Relaxed structures from a DFT study of Nb on Si's site in Si (Fd-3m)

They can include metastable forms and reference structures, such as a clean host or a free molecule. Learned potentials proposed many of the starting structures, and made any amorphous part.

A periodic cell (NbSi255, charge -1, net moment 2 μB), relaxed in HSE06:
256
Lattice="-10.8781 10.8781 10.8781 10.8781 -10.8781 10.8781 10.8781 10.8781 -10.8781" pbc="T T T"
Si 9.522 9.519 -9.517
Si 8.162 10.878 -8.159
Si 6.801 9.518 -6.799
Si 12.154 9.435 -6.715
Si 5.437 5.438 -5.439
Si 10.876 5.44 -5.437
Si 13.59 8.131 -5.412
Si 8.159 8.157 -5.438
Si 5.441 10.878 -5.439
Si 10.85 10.871 -5.412
Si 4.079 4.08 -4.079
Si 9.518 4.079 -4.079
Si 14.958 4.08 -4.078
Si 6.798 6.799 -4.079
Si 12.242 6.775 -4.056
Si 4.08 9.52 -4.08
Si 9.494 9.523 -4.056
Si 6.799 12.239 -4.078
Si 5.436 2.716 -2.717
Si 10.878 2.718 -2.718
Si 16.315 2.719 -2.721
Si 8.156 5.437 -2.718
Si 13.596 5.422 -2.702
Si 5.437 8.159 -2.718
Si 10.876 8.157 -2.72
Si 2.719 10.878 -2.72
Si 8.141 10.877 -2.702
Si 5.438 13.596 -2.721
Si 4.078 1.359 -1.356
Si 9.518 1.36 -1.361
Si 14.958 1.359 -1.359
Si 6.796 4.077 -1.358
Si 4.079 6.799 -1.361
Si 9.518 6.799 -1.359
Si 1.36 9.518 -1.359
Si 4.078 12.239 -1.359
Si 4.074 17.653 -1.383
Si 12.238 4.068 -1.348
Si 6.787 9.519 -1.348
Si 10.876 0 0
Si 16.319 0 0
Si 2.712 2.747 -0.028
Si 8.156 2.716 0.003
Si 13.598 2.712 0.007
Si 5.436 5.437 0.003
Si 10.878 5.438 0.001
Si 2.719 8.157 0
Si 8.157 8.159 0.001
Si 0.007 10.878 0.007
Si 5.431 10.879 0.007
Si 2.719 13.6 0
Si 0.003 16.32 0.003
Si 2.726 19.009 -0.028
Si 1.276 1.443 1.276
Si 9.515 -1.36 1.36
Si 14.959 -1.357 1.363
Si 6.794 1.359 1.361
Si 12.236 1.357 1.363
Si 17.679 1.36 1.36
Si 4.078 4.075 1.361
Si 9.518 4.08 1.359
Si 14.958 4.078 1.361
Si 1.359 6.796 1.36
Si 6.8 6.799 1.359
Si 12.239 6.8 1.359
Si -1.359 9.518 1.361
Si 4.076 9.517 1.363
Si 9.519 9.52 1.359
Si 1.362 12.24 1.363
Si 6.798 12.239 1.361
Si 4.079 14.96 1.36
Si 1.36 17.681 1.361
Si 10.876 -2.719 2.719
Si 16.319 -2.719 2.72
Nb 2.719 0 2.719
Si 8.155 0 2.72
Si 13.597 0 2.719
Si -0.028 2.747 2.712
Si 5.466 2.747 2.727
Si 10.876 2.719 2.72
Si 16.319 2.719 2.719
Si 2.719 5.436 2.719
Si 13.597 5.439 2.72
Si 8.176 5.457 2.72
Si 0 8.157 2.719
Si 5.438 8.157 2.72
Si 10.885 8.166 2.719
Si -2.72 10.878 2.719
Si 2.719 10.878 2.719
Si 8.158 10.878 2.719
Si 0 13.6 2.72
Si 5.438 13.6 2.719
Si 2.719 16.321 2.72
Si -0.028 19.009 2.727
Si 4.078 -4.075 4.078
Si 9.518 -4.08 4.08
Si 14.958 -4.078 4.078
Si 6.794 -1.359 4.078
Si 12.236 -1.357 4.076
Si -1.356 1.359 4.078
Si 9.515 1.36 4.079
Si 14.959 1.357 4.076
Si -4.08 4.08 4.08
Si 1.36 4.075 4.078
Si 6.822 4.103 4.074
Si 12.237 4.079 4.078
Si -1.361 6.799 4.08
Si 4.079 6.796 4.079
Si 9.529 6.81 4.079
Si -4.081 9.52 4.08
Si 1.362 9.517 4.076
Si 6.798 9.518 4.078
Si -1.359 12.239 4.078
Si 4.076 12.24 4.076
Si 1.359 14.96 4.079
Si -1.384 17.653 4.074
Si 4.162 1.443 4.163
Si 5.435 -5.437 5.436
Si 10.878 -5.438 5.438
Si 8.156 -2.716 5.436
Si 13.598 -2.712 5.432
Si 10.876 0 5.439
Si -2.718 2.716 5.436
Si 8.158 2.721 5.441
Si 13.597 2.712 5.432
Si -5.44 5.438 5.438
Si 0.003 5.437 5.436
Si 5.44 5.439 5.441
Si 10.879 5.44 5.439
Si -2.719 8.159 5.438
Si 2.719 8.157 5.439
Si 8.159 8.16 5.439
Si -5.44 10.878 5.441
Si 0.007 10.879 5.432
Si 5.431 10.878 5.432
Si -2.721 13.596 5.439
Si 2.719 13.6 5.439
Si 5.466 0.007 5.467
Si 2.726 2.747 5.467
Si 9.518 -6.799 6.798
Si 6.796 -4.077 6.797
Si 12.238 -4.068 6.787
Si 4.078 -1.359 6.795
Si 9.518 -1.36 6.8
Si 1.36 1.359 6.795
Si 6.822 1.355 6.822
Si 12.237 1.359 6.798
Si -1.358 4.077 6.797
Si 4.074 4.103 6.822
Si 9.518 4.08 6.799
Si 14.957 4.068 6.787
Si -4.08 6.799 6.798
Si 1.359 6.799 6.8
Si 6.799 6.799 6.799
Si 12.237 6.798 6.799
Si -6.799 9.518 6.802
Si -1.349 9.519 6.787
Si 4.078 9.518 6.798
Si 9.517 9.518 6.799
Si -4.079 12.239 6.799
Si 1.36 12.239 6.798
Si 6.787 12.238 6.787
Si 13.596 -5.421 8.141
Si 13.598 5.422 8.141
Si -2.702 10.877 8.141
Si 8.141 10.879 8.141
Si 10.876 -8.157 8.159
Si 8.156 -5.437 8.157
Si 5.435 -2.716 8.156
Si 10.878 -2.718 8.157
Si 2.719 0 8.155
Si 8.176 0.001 8.176
Si 0.003 2.716 8.156
Si 5.44 2.721 8.158
Si 10.879 2.719 8.16
Si -2.718 5.437 8.157
Si 8.16 5.441 8.16
Si 2.72 5.457 8.176
Si -5.438 8.157 8.159
Si 0.001 8.159 8.157
Si 5.438 8.16 8.16
Si 10.881 8.162 8.161
Si -8.159 10.878 8.162
Si 2.719 10.878 8.159
Si 6.798 -6.799 9.518
Si 12.242 -6.775 9.495
Si 4.079 -4.08 9.518
Si 9.518 -4.079 9.518
Si 1.359 -1.36 9.515
Si 6.8 -1.36 9.518
Si -1.361 1.36 9.518
Si 4.079 1.36 9.515
Si 9.529 1.359 9.53
Si -4.08 4.079 9.518
Si 1.359 4.08 9.518
Si 6.799 4.08 9.519
Si 12.237 4.08 9.517
Si -1.36 6.799 9.518
Si 4.079 6.81 9.53
Si 9.52 6.801 9.52
Si -9.518 9.52 9.522
Si -4.056 9.524 9.495
Si 1.359 9.52 9.519
Si 6.799 9.518 9.517
Si 9.494 12.233 9.495
Si 8.159 -8.157 10.876
Si 5.437 -5.438 10.878
Si 10.876 -5.44 10.876
Si 2.719 -2.719 10.876
Si 8.157 -2.718 10.878
Si 0 0 10.876
Si 5.438 0 10.876
Si -2.719 2.718 10.878
Si 2.719 2.719 10.876
Si 8.159 2.719 10.879
Si -5.438 5.44 10.877
Si 0.001 5.438 10.878
Si 5.439 5.44 10.879
Si -2.721 8.157 10.877
Si 2.718 8.166 10.885
Si 8.16 8.162 10.881
Si -5.412 10.871 10.851
Si 10.85 10.885 10.851
Si 9.494 -6.775 12.243
Si 6.787 -4.068 12.238
Si 4.076 -1.357 12.236
Si 1.362 1.357 12.236
Si 6.798 1.359 12.237
Si -1.349 4.068 12.238
Si 4.078 4.079 12.237
Si 9.517 4.08 12.237
Si -4.056 6.775 12.243
Si 1.359 6.8 12.239
Si 6.799 6.798 12.237
Si -6.716 9.435 12.154
Si 8.141 -5.422 13.597
Si 5.431 -2.712 13.598
Si 2.719 0 13.598
Si 0.007 2.712 13.598
Si 5.431 2.712 13.597
Si -2.702 5.422 13.597
Si 2.719 5.439 13.598
Si 8.141 5.421 13.598
Si -5.412 8.131 13.591
Si 4.078 -4.078 14.958
Si 1.362 -1.357 14.959
Si -1.359 1.359 14.958
Si 4.076 1.357 14.959
Si -4.079 4.08 14.958
Si 1.36 4.079 14.958
Si 6.787 4.068 14.957
Si 2.719 -2.719 16.319
Si 0 0 16.319
Si -2.721 2.72 16.316
Si 2.719 2.719 16.319
Si 1.359 1.36 17.68

A periodic cell (NbSi255, charge +1), relaxed in DD-r2SCAN (8.5% exact exchange):
256
Lattice="-10.8755 10.8755 10.8755 10.8755 -10.8755 10.8755 10.8755 10.8755 -10.8755" pbc="T T T"
Si 14.949 6.796 -6.798
Si 12.229 9.512 -6.799
Si 9.514 12.231 -6.798
Si 6.796 14.947 -6.796
Si 5.429 5.445 -5.43
Si 16.306 5.437 -5.437
Si 8.151 8.154 -5.443
Si 13.59 8.155 -5.44
Si 10.872 10.872 -5.44
Si 8.155 13.589 -5.437
Si 5.439 16.303 -5.43
Si 9.517 4.08 -4.075
Si 6.798 6.8 -4.075
Si 12.232 6.791 -4.086
Si 9.509 9.514 -4.086
Si 6.778 12.236 -4.092
Si 4.085 4.12 -4.031
Si 5.44 2.722 -2.704
Si 8.153 5.436 -2.718
Si 13.585 5.408 -2.743
Si 2.709 5.462 -2.689
Si 10.864 8.146 -2.731
Si 5.431 8.156 -2.718
Si 8.126 10.867 -2.743
Si 5.429 13.594 -2.72
Si 4.078 1.36 -1.352
Si 1.357 4.079 -1.352
Si 12.233 4.071 -1.36
Si 17.675 4.068 -1.362
Si 9.512 6.794 -1.358
Si 14.96 6.75 -1.401
Si 1.357 9.519 -1.357
Si 6.789 9.515 -1.36
Si 12.227 9.51 -1.38
Si 4.073 12.236 -1.359
Si 9.468 12.243 -1.401
Si 6.786 14.957 -1.362
Si 4.071 17.672 -1.359
Si 9.528 1.361 -1.341
Si 6.799 4.082 -1.349
Si 4.078 6.811 -1.341
Si 13.557 8.074 -0.074
Si 10.792 10.839 -0.074
Si 5.437 0 0.006
Si 10.883 -0.003 0.01
Si 2.718 2.719 0.006
Si 8.156 2.718 0.008
Si 13.594 2.713 0
Si 19.032 2.711 0.001
Si -0.002 5.437 0.006
Si 5.436 5.439 0.008
Si 10.867 5.428 -0.002
Si 16.315 5.423 -0.003
Si 8.146 8.149 -0.002
Si 2.715 8.165 0.01
Si 5.431 10.876 0
Si 2.713 13.608 -0.013
Si 8.14 13.597 -0.003
Si 5.429 16.314 0.001
Si 2.713 19.033 -0.001
Si 0 21.747 -0.001
Si 4.071 -1.357 1.36
Si 9.514 -1.358 1.363
Si 1.36 1.353 1.36
Si 6.796 1.361 1.364
Si 12.236 1.359 1.366
Si 17.672 1.355 1.359
Si -1.347 4.06 1.358
Si 4.078 4.078 1.364
Si 9.514 4.078 1.366
Si 14.954 4.071 1.359
Si 1.36 6.796 1.363
Si 6.796 6.796 1.366
Si 12.223 6.785 1.36
Si -1.354 9.515 1.359
Si 4.077 9.518 1.366
Si 9.503 9.505 1.36
Si 1.359 12.241 1.353
Si 6.789 12.236 1.359
Si 4.073 14.954 1.359
Si 1.353 17.671 1.357
Si 5.426 -2.71 2.722
Si 10.872 -2.716 2.723
Si 2.719 0.001 2.722
Si 8.156 0.002 2.723
Si 13.594 -0.003 2.718
Si 19.031 -0.004 2.717
Si 0.007 2.709 2.722
Si 5.45 2.732 2.723
Si 10.875 2.72 2.724
Si 16.312 2.713 2.719
Si -2.695 5.408 2.728
Si 2.72 5.438 2.723
Si 13.598 5.435 2.714
Si 8.19 5.473 2.723
Si 0.002 8.155 2.723
Si 5.438 8.157 2.724
Si 10.974 8.256 2.708
Si -2.711 10.869 2.725
Si 2.715 10.876 2.718
Si 8.153 10.88 2.714
Si -0.002 13.595 2.714
Si 5.431 13.594 2.719
Si 2.714 16.313 2.717
Si -0.01 19.023 2.718
Si 9.509 -4.071 4.08
Si 14.953 -4.072 4.08
Si 6.794 -1.356 4.079
Si 12.229 -1.357 4.083
Si 17.669 -1.36 4.075
Si 4.083 1.366 4.078
Si 9.513 1.362 4.083
Si 14.946 1.359 4.076
Si 1.361 4.076 4.079
Si 6.817 4.1 4.079
Si 12.235 4.083 4.077
Si -1.353 6.791 4.08
Si 4.08 6.795 4.083
Si 14.952 6.785 4.09
Si 9.578 6.86 4.055
Si -4.058 9.51 4.085
Si 1.361 9.512 4.083
Si 6.801 9.517 4.077
Si -1.354 12.235 4.08
Si 4.077 12.229 4.076
Si 9.503 12.235 4.09
Si -4.102 14.932 4.101
Si 1.357 14.951 4.075
Si 6.789 14.954 4.079
Si -1.374 17.659 4.077
Si 10.864 -5.426 5.448
Si 8.151 -2.714 5.441
Si 13.59 -2.716 5.44
Si 5.438 0.005 5.438
Si 10.865 0.001 5.447
Si 16.302 -0.003 5.429
Si 2.723 2.72 5.438
Si 8.16 2.728 5.443
Si 13.589 2.72 5.437
Si 0.004 5.433 5.441
Si 5.446 5.442 5.443
Si 10.887 5.465 5.425
Si -2.708 8.146 5.448
Si 2.719 8.148 5.447
Si 8.182 8.17 5.425
Si 0.002 10.872 5.44
Si 5.438 10.871 5.437
Si -2.713 13.587 5.446
Si 2.715 13.584 5.429
Si 8.146 13.597 5.445
Si -0.004 16.309 5.433
Si -5.365 10.839 5.521
Si 12.257 6.86 6.735
Si 9.578 9.539 6.735
Si 9.512 -6.799 6.801
Si 6.798 -4.081 6.795
Si 12.232 -4.071 6.804
Si 4.077 -1.361 6.791
Si 9.501 -1.358 6.811
Si 14.949 -1.358 6.798
Si 1.357 1.36 6.791
Si 6.794 1.363 6.803
Si 12.229 1.362 6.799
Si -1.363 4.08 6.795
Si 4.08 4.076 6.803
Si 9.524 4.096 6.788
Si 14.947 4.078 6.799
Si -4.081 6.794 6.801
Si 1.359 6.783 6.811
Si 6.814 6.807 6.788
Si -6.799 9.505 6.809
Si -1.353 9.514 6.804
Si 4.08 9.511 6.799
Si -4.038 12.243 6.844
Si 1.36 12.231 6.798
Si 6.796 12.229 6.799
Si 4.078 14.936 6.784
Si 2.712 -0.006 8.148
Si 13.59 5.473 8.122
Si 10.887 8.17 8.13
Si 8.19 10.872 8.122
Si 10.867 -8.154 8.167
Si 8.153 -5.439 8.159
Si 5.429 -2.727 8.15
Si 10.871 -2.714 8.161
Si 8.135 0.001 8.178
Si 13.589 0.002 8.157
Si -0.009 2.712 8.15
Si 5.435 2.717 8.167
Si 10.87 2.728 8.153
Si -2.721 5.436 8.159
Si 2.719 5.417 8.177
Si 8.16 5.442 8.153
Si -5.436 8.149 8.167
Si 0.004 8.154 8.161
Si 5.446 8.152 8.153
Si -8.153 10.88 8.159
Si -2.695 10.867 8.186
Si 2.72 10.872 8.157
Si -0.002 13.589 8.158
Si 5.436 13.587 8.156
Si 9.517 -4.081 9.514
Si 6.774 -1.382 9.539
Si 4.063 1.345 9.521
Si 9.51 1.363 9.519
Si 1.336 4.056 9.538
Si 6.797 4.08 9.515
Si 12.233 4.1 9.495
Si -1.363 6.8 9.514
Si 4.08 6.792 9.519
Si 9.524 6.807 9.498
Si -4.079 9.515 9.523
Si 1.361 9.515 9.519
Si 6.817 9.515 9.495
Si 4.078 12.23 9.516
Si 9.514 12.229 9.517
Si 8.162 -2.727 10.883
Si 5.396 -0.012 10.916
Si 10.874 0.005 10.875
Si 2.705 2.679 10.916
Si 8.146 2.717 10.878
Si -0.009 5.445 10.883
Si 5.435 5.428 10.878
Si 10.87 5.442 10.867
Si -2.721 8.156 10.881
Si 2.723 8.156 10.875
Si 8.16 8.152 10.867
Si 5.45 10.871 10.863
Si 6.838 -4.125 12.228
Si 4.107 -1.61 12.205
Si 6.791 1.345 12.25
Si 1.108 1.39 12.205
Si -1.408 4.12 12.228
Si 4.063 4.073 12.25
Si 9.51 4.076 12.232
Si -4.098 6.811 12.234
Si 1.357 6.804 12.235
Si 6.794 6.792 12.232
Si 4.083 9.517 12.229
Si 9.513 9.511 12.233
Nb 3.218 0.501 13.094
Si 5.511 -2.802 13.631
Si 5.397 2.679 13.607
Si -0.084 2.793 13.631
Si 2.712 5.447 13.601
Si 8.135 5.417 13.593
Si -2.75 5.462 13.603
Si 5.438 8.156 13.59
Si 1.613 -1.104 14.699
Si 1.352 4.1 14.961
Si 4.108 1.39 15.204
Si 2.728 -2.62 16.214
Si 0.098 0.011 16.214
Si 2.681 2.793 16.396
Si 1.347 1.359 17.685
Si 1.359 -1.358 20.387

A periodic cell (NbSi255, net moment 1 μB), relaxed in DD-r2SCAN (8.5% exact exchange):
256
Lattice="-10.8755 10.8755 10.8755 10.8755 -10.8755 10.8755 10.8755 10.8755 -10.8755" pbc="T T T"
Si 9.473 12.266 -6.8
Si 8.141 8.155 -5.436
Si 10.768 10.96 -5.353
Si 8.125 13.618 -5.437
Si 9.514 4.079 -4.079
Si 14.956 4.08 -4.08
Si 6.788 6.795 -4.076
Si 12.222 6.783 -4.064
Si 4.074 9.516 -4.076
Si 6.787 12.237 -4.076
Si 9.473 9.513 -4.047
Si 5.437 2.719 -2.718
Si 10.876 2.72 -2.72
Si 16.313 2.719 -2.719
Si 8.155 5.439 -2.72
Si 13.593 5.429 -2.71
Si 5.431 8.156 -2.715
Si 10.87 8.162 -2.717
Si 2.717 10.876 -2.717
Si 8.125 10.876 -2.695
Si 5.432 13.597 -2.716
Si 2.718 16.315 -2.718
Si 4.08 1.357 -1.358
Si 9.519 1.36 -1.362
Si 14.95 1.361 -1.362
Si 20.39 1.358 -1.359
Si 6.797 4.079 -1.36
Si 12.233 4.073 -1.354
Si 4.074 6.796 -1.357
Si 9.514 6.798 -1.359
Si 1.359 9.516 -1.357
Si 4.074 12.236 -1.357
Si 9.513 12.233 -1.361
Si 6.776 9.514 -1.342
Si 10.876 0 -0.001
Si 16.306 0.001 -0.003
Si 2.717 2.727 -0.008
Si 8.161 2.722 -0.002
Si 13.593 2.716 0.003
Si 19.031 2.717 0.002
Si 0 5.437 0.002
Si 5.437 5.437 0
Si 10.876 5.44 -0.001
Si 2.716 8.156 0.003
Si 8.153 8.157 0.001
Si 0.001 10.876 0.003
Si 5.425 10.876 0.011
Si 10.873 10.875 -0.001
Si 2.718 13.595 0.002
Si 1.346 1.374 1.345
Si 1.371 17.658 1.345
Si 9.519 -1.36 1.358
Si 14.95 -1.359 1.358
Si 6.806 1.362 1.357
Si 12.234 1.358 1.361
Si 17.664 1.362 1.357
Si -1.361 4.078 1.361
Si 4.08 4.077 1.362
Si 9.519 4.081 1.359
Si 14.95 4.081 1.359
Si 1.359 6.796 1.362
Si 6.796 6.797 1.361
Si 12.234 6.799 1.358
Si -1.353 9.517 1.367
Si 4.071 9.515 1.367
Si 9.514 9.516 1.359
Si 1.359 12.237 1.362
Si 6.797 12.234 1.36
Si -1.363 14.955 1.362
Si 4.079 14.954 1.361
Si 2.825 0.084 2.635
Si -0.108 18.948 2.635
Si 10.876 -2.718 2.72
Si 16.307 -2.72 2.718
Si 8.162 0.001 2.718
Si 13.593 0 2.72
Si 19.017 0.002 2.717
Si -0.005 2.721 2.725
Si 5.469 2.742 2.719
Si 10.876 2.72 2.719
Si 16.306 2.722 2.718
Si 2.72 5.437 2.719
Si 8.168 5.449 2.718
Si 13.592 5.44 2.719
Si 0.002 8.155 2.723
Si 5.437 8.156 2.72
Si 10.877 8.16 2.718
Si -2.719 10.876 2.72
Si 2.716 10.877 2.723
Si 8.156 10.874 2.719
Si -0.002 13.596 2.719
Si 5.44 13.594 2.719
Si 2.723 16.312 2.725
Si 9.519 -4.08 4.078
Si 14.95 -4.08 4.079
Nb 1.359 -1.359 4.078
Si 6.806 -1.359 4.079
Si 12.234 -1.359 4.079
Si 17.663 -1.359 4.079
Si 4.121 1.391 4.082
Si 9.519 1.361 4.079
Si 14.95 1.361 4.078
Si 1.359 4.079 4.079
Si 6.817 4.095 4.081
Si 12.234 4.08 4.079
Si 17.652 4.095 4.077
Si -1.361 6.796 4.078
Si 4.079 6.796 4.079
Si 9.522 6.804 4.079
Si -4.079 9.516 4.079
Si 1.359 9.516 4.079
Si 6.797 9.516 4.079
Si -1.361 12.236 4.079
Si 4.079 12.236 4.078
Si 1.359 14.953 4.079
Si -1.403 17.642 4.082
Si 10.876 -5.439 5.438
Si 16.306 -5.441 5.439
Si 8.162 -2.72 5.439
Si 13.593 -2.718 5.438
Si 5.452 0.002 5.44
Si 10.876 0 5.438
Si 16.307 0.001 5.439
Si 2.723 2.721 5.432
Si 8.162 2.722 5.439
Si 13.592 2.72 5.438
Si -0.002 5.437 5.438
Si 5.44 5.439 5.438
Si 10.877 5.44 5.439
Si -2.719 8.156 5.437
Si 2.716 8.155 5.435
Si 8.156 8.158 5.438
Si -5.439 10.874 5.438
Si 0.002 10.877 5.435
Si 5.437 10.876 5.437
Si -2.723 13.594 5.438
Si 2.72 13.596 5.438
Si -0.005 16.312 5.432
Si 2.825 -2.803 5.522
Si 9.519 -6.8 6.798
Si 14.95 -6.8 6.799
Si 6.806 -4.08 6.8
Si 12.234 -4.077 6.796
Si 4.121 -1.356 6.829
Si 9.519 -1.359 6.799
Si 1.371 1.374 6.812
Si 6.805 1.362 6.8
Si 12.235 1.358 6.796
Si -1.363 4.077 6.795
Si 4.079 4.078 6.796
Si 9.519 4.081 6.799
Si 14.95 4.081 6.798
Si -4.079 6.797 6.796
Si 1.359 6.796 6.796
Si 6.797 6.798 6.797
Si 12.234 6.799 6.799
Si -6.797 9.516 6.799
Si -1.353 9.515 6.79
Si 4.071 9.517 6.79
Si 9.514 9.517 6.799
Si -4.079 12.234 6.797
Si 1.359 12.237 6.796
Si 6.796 12.235 6.796
Si 5.425 8.156 8.146
Si -2.708 10.877 8.146
Si 10.876 -8.158 8.158
Si 8.161 -5.44 8.159
Si 13.593 -5.435 8.154
Si 5.469 -2.719 8.18
Si 10.876 -2.719 8.158
Si 2.723 -0.006 8.159
Si 8.162 0.001 8.16
Si 0 2.727 8.165
Si 5.438 2.717 8.155
Si 10.876 2.716 8.154
Si -2.719 5.437 8.157
Si 2.718 5.437 8.155
Si 8.156 5.438 8.157
Si -5.435 8.157 8.156
Si 0.001 8.156 8.154
Si 10.873 8.157 8.158
Si -8.156 10.875 8.158
Si 2.716 10.876 8.154
Si 8.153 10.875 8.156
Si 6.797 -6.798 9.517
Si 12.233 -6.792 9.511
Si 4.08 -4.076 9.515
Si 9.519 -4.079 9.519
Si 1.359 -1.359 9.517
Si 6.817 -1.357 9.533
Si 4.079 1.358 9.516
Si 9.519 1.361 9.519
Si -4.08 4.079 9.517
Si 1.36 4.084 9.522
Si 6.796 4.078 9.516
Si 12.235 4.073 9.511
Si -6.796 6.798 9.517
Si -1.357 6.796 9.514
Si 4.074 6.797 9.514
Si 9.513 6.799 9.518
Si -9.517 9.516 9.516
Si -4.059 9.514 9.499
Si 1.359 9.516 9.514
Si 6.776 9.518 9.5
Si 5.437 -5.438 10.875
Si 2.72 -2.719 10.875
Si 8.168 -2.72 10.887
Si 5.44 0 10.877
Si -2.719 2.719 10.875
Si 2.718 2.717 10.875
Si 8.156 2.719 10.876
Si -5.437 5.439 10.877
Si 0.001 5.441 10.879
Si 5.432 5.435 10.873
Si 10.876 5.429 10.867
Si -8.153 8.163 10.874
Si -2.713 8.156 10.872
Si 2.717 8.156 10.874
Si 8.124 8.157 10.853
Si -5.407 10.876 10.852
Si 10.87 10.87 10.874
Si 6.796 -4.077 12.235
Si 4.079 -1.359 12.234
Si 1.359 1.358 12.234
Si 6.797 1.359 12.236
Si -1.357 4.076 12.234
Si 4.074 4.076 12.235
Si -4.07 6.795 12.233
Si 1.359 6.799 12.237
Si 6.787 6.795 12.233
Si -6.755 9.513 12.204
Si 9.472 9.519 12.204
Si 8.153 -5.437 13.595
Si 5.437 -2.718 13.594
Si 2.716 -0.003 13.593
Si 0.001 2.716 13.594
Si 5.425 2.708 13.594
Si -2.713 5.434 13.594
Si 2.717 5.436 13.594
Si 8.125 5.415 13.595
Si -5.423 8.155 13.593
Si 4.071 -4.071 14.953
Si 1.359 -1.359 14.954
Si -1.353 1.352 14.953
Si 4.071 1.352 14.955
Si -4.059 4.062 14.952
Si 1.359 4.076 14.954
Si 6.776 4.062 14.956
Si -6.755 6.766 14.951
Si 5.425 -5.427 16.315
Si 2.716 -2.715 16.315
Si 0.002 -0.003 16.315
Si -2.708 2.708 16.315
Si 2.716 2.716 16.314
Si -5.407 5.415 16.314
Si 1.359 1.358 17.675
